Relaxed structures: Ga3VO7

Biaxial strain was applied to Ga3VO7 in the (11-20) plane. Positive strain is tensile. Indices refer to the conventional cell of the ordered crystal (R3m). The atoms and the rest of the lattice relaxed, so that the only stress is the imposed one.

Ga3VO7 (R3m), relaxed in r2SCAN+rVV10:
{"group": "R3m", "cell": {"a": 8.046, "c": 6.93}, "sites": [["Ga", "9b", 0.0823, 0.5411, 0.6649], ["O", "3a", 0, 0, 0.8512], ["O", "9b", 0.2029, 0.4058, 0.7722], ["O", "9b", 0.2197, 0.4393, 0.187], ["V", "3a", 0, 0, 0.5935]]}

Ga3VO7 (R3m), -1% biaxial strain in the (11-20) plane, relaxed in r2SCAN:
{"group": "Cm", "cell": {"a": 6.502, "b": 8.16, "c": 5.152, "beta": 108.81}, "sites": [["Ga", "2a", 0.1254, 0, 0.7514], ["Ga", "4b", 0.4342, 0.313, 0.1253], ["O", "2a", 0.3505, 0.5, 0.8529], ["O", "2a", 0.4084, 0, 0.7473], ["O", "2a", 0.4753, 0.5, 0.3683], ["O", "4b", 0.0773, 0.3303, 0.404], ["O", "4b", 0.1704, 0.1948, 0.975], ["V", "2a", 0.0935, 0.5, 0.5887]]}

Ga3VO7 (R3m), -1% biaxial strain in the (11-20) plane, relaxed in PBEsol:
{"group": "Cm", "cell": {"a": 6.514, "b": 8.174, "c": 5.159, "beta": 108.76}, "sites": [["Ga", "2a", 0.1259, 0, 0.7519], ["Ga", "4b", 0.4343, 0.313, 0.1259], ["O", "2a", 0.3512, 0.5, 0.854], ["O", "2a", 0.4084, 0, 0.7458], ["O", "2a", 0.4738, 0.5, 0.3687], ["O", "4b", 0.0774, 0.3307, 0.4039], ["O", "4b", 0.1699, 0.1954, 0.974], ["V", "2a", 0.0946, 0.5, 0.5893]]}

Ga3VO7 (R3m), -1% biaxial strain in the (11-20) plane, relaxed in r2SCAN+rVV10:
{"group": "Cm", "cell": {"a": 6.486, "b": 8.136, "c": 5.136, "beta": 108.72}, "sites": [["Ga", "2a", 0.1252, 0, 0.7506], ["Ga", "4b", 0.4335, 0.3128, 0.125], ["O", "2a", 0.3506, 0.5, 0.853], ["O", "2a", 0.4091, 0, 0.7493], ["O", "2a", 0.4745, 0.5, 0.3681], ["O", "4b", 0.0786, 0.3296, 0.4045], ["O", "4b", 0.1698, 0.1951, 0.9741], ["V", "2a", 0.094, 0.5, 0.589]]}

Ga3VO7 (R3m), +1% biaxial strain in the (11-20) plane, relaxed in r2SCAN:
{"group": "Cm", "cell": {"a": 6.634, "b": 7.989, "c": 5.256, "beta": 108.81}, "sites": [["Ga", "2a", 0.1232, 0, 0.7455], ["Ga", "4b", 0.438, 0.3111, 0.1232], ["O", "2a", 0.3515, 0.5, 0.8494], ["O", "2a", 0.4038, 0, 0.7437], ["O", "2a", 0.4766, 0.5, 0.3653], ["O", "4b", 0.0746, 0.3301, 0.4081], ["O", "4b", 0.1722, 0.1959, 0.9769], ["V", "2a", 0.0925, 0.5, 0.5969]]}

Ga3VO7 (R3m), +1% biaxial strain in the (11-20) plane, relaxed in PBEsol:
{"group": "Cm", "cell": {"a": 6.645, "b": 7.996, "c": 5.264, "beta": 108.76}, "sites": [["Ga", "2a", 0.1234, 0, 0.7454], ["Ga", "4b", 0.4384, 0.3109, 0.1234], ["O", "2a", 0.3524, 0.5, 0.8499], ["O", "2a", 0.4041, 0, 0.7438], ["O", "2a", 0.4757, 0.5, 0.3652], ["O", "4b", 0.0741, 0.3304, 0.4084], ["O", "4b", 0.1717, 0.1967, 0.9756], ["V", "2a", 0.0932, 0.5, 0.5981]]}

Ga3VO7 (R3m), +1% biaxial strain in the (11-20) plane, relaxed in r2SCAN+rVV10:
{"group": "Cm", "cell": {"a": 6.617, "b": 7.96, "c": 5.24, "beta": 108.72}, "sites": [["Ga", "2a", 0.1226, 0, 0.7443], ["Ga", "4b", 0.4374, 0.3107, 0.1228], ["O", "2a", 0.3518, 0.5, 0.8495], ["O", "2a", 0.4043, 0, 0.7457], ["O", "2a", 0.4755, 0.5, 0.3649], ["O", "4b", 0.076, 0.3293, 0.4088], ["O", "4b", 0.1716, 0.1962, 0.976], ["V", "2a", 0.093, 0.5, 0.5975]]}

Ga3VO7 (R3m), +2% biaxial strain in the (11-20) plane, relaxed in r2SCAN:
{"group": "Cm", "cell": {"a": 6.699, "b": 7.908, "c": 5.308, "beta": 108.81}, "sites": [["Ga", "2a", 0.1224, 0, 0.7431], ["Ga", "4b", 0.4397, 0.3101, 0.1224], ["O", "2a", 0.352, 0.5, 0.8478], ["O", "2a", 0.4018, 0, 0.7418], ["O", "2a", 0.4771, 0.5, 0.3639], ["O", "4b", 0.0734, 0.33, 0.41], ["O", "4b", 0.1729, 0.1964, 0.9778], ["V", "2a", 0.0921, 0.5, 0.6005]]}

Ga3VO7 (R3m), +2% biaxial strain in the (11-20) plane, relaxed in PBEsol:
{"group": "Cm", "cell": {"a": 6.711, "b": 7.912, "c": 5.316, "beta": 108.76}, "sites": [["Ga", "2a", 0.1225, 0, 0.7428], ["Ga", "4b", 0.4402, 0.3099, 0.1224], ["O", "2a", 0.3529, 0.5, 0.8481], ["O", "2a", 0.4021, 0, 0.7423], ["O", "2a", 0.4764, 0.5, 0.3636], ["O", "4b", 0.0726, 0.3303, 0.4105], ["O", "4b", 0.1725, 0.1973, 0.9763], ["V", "2a", 0.0927, 0.5, 0.602]]}

Ga3VO7 (R3m), +2% biaxial strain in the (11-20) plane, relaxed in r2SCAN+rVV10:
{"group": "Cm", "cell": {"a": 6.683, "b": 7.876, "c": 5.292, "beta": 108.72}, "sites": [["Ga", "2a", 0.1217, 0, 0.7417], ["Ga", "4b", 0.4391, 0.3096, 0.122], ["O", "2a", 0.3523, 0.5, 0.8478], ["O", "2a", 0.4021, 0, 0.7436], ["O", "2a", 0.476, 0.5, 0.3634], ["O", "4b", 0.0747, 0.3292, 0.4108], ["O", "4b", 0.1724, 0.1968, 0.9769], ["V", "2a", 0.0926, 0.5, 0.6014]]}

Ga3VO7 (R3m), +2% biaxial strain in the (11-20) plane, other dimensions held, relaxed in r2SCAN:
{"group": "Cm", "cell": {"a": 6.699, "b": 8.073, "c": 5.308, "beta": 108.81}, "sites": [["Ga", "2a", 0.1246, 0, 0.7481], ["Ga", "4b", 0.4394, 0.3118, 0.1244], ["O", "2a", 0.3506, 0.5, 0.8489], ["O", "2a", 0.4027, 0, 0.7389], ["O", "2a", 0.4789, 0.5, 0.3658], ["O", "4b", 0.0715, 0.3318, 0.4065], ["O", "4b", 0.1734, 0.1948, 0.9791], ["V", "2a", 0.0916, 0.5, 0.5955]]}

Ga3VO7 (R3m), +2% biaxial strain in the (11-20) plane, other dimensions held, relaxed in PBEsol:
{"group": "Cm", "cell": {"a": 6.711, "b": 8.084, "c": 5.316, "beta": 108.76}, "sites": [["Ga", "2a", 0.1249, 0, 0.7483], ["Ga", "4b", 0.4399, 0.3118, 0.1247], ["O", "2a", 0.3514, 0.5, 0.8494], ["O", "2a", 0.4029, 0, 0.7386], ["O", "2a", 0.4782, 0.5, 0.3658], ["O", "4b", 0.0709, 0.3322, 0.4067], ["O", "4b", 0.173, 0.1955, 0.978], ["V", "2a", 0.0922, 0.5, 0.5965]]}

Ga3VO7 (R3m), +2% biaxial strain in the (11-20) plane, other dimensions held, relaxed in r2SCAN+rVV10:
{"group": "Cm", "cell": {"a": 6.683, "b": 8.047, "c": 5.292, "beta": 108.72}, "sites": [["Ga", "2a", 0.1241, 0, 0.747], ["Ga", "4b", 0.4388, 0.3115, 0.124], ["O", "2a", 0.3509, 0.5, 0.849], ["O", "2a", 0.4032, 0, 0.7408], ["O", "2a", 0.4781, 0.5, 0.3656], ["O", "4b", 0.0727, 0.3311, 0.4071], ["O", "4b", 0.1729, 0.1952, 0.9783], ["V", "2a", 0.0921, 0.5, 0.5962]]}
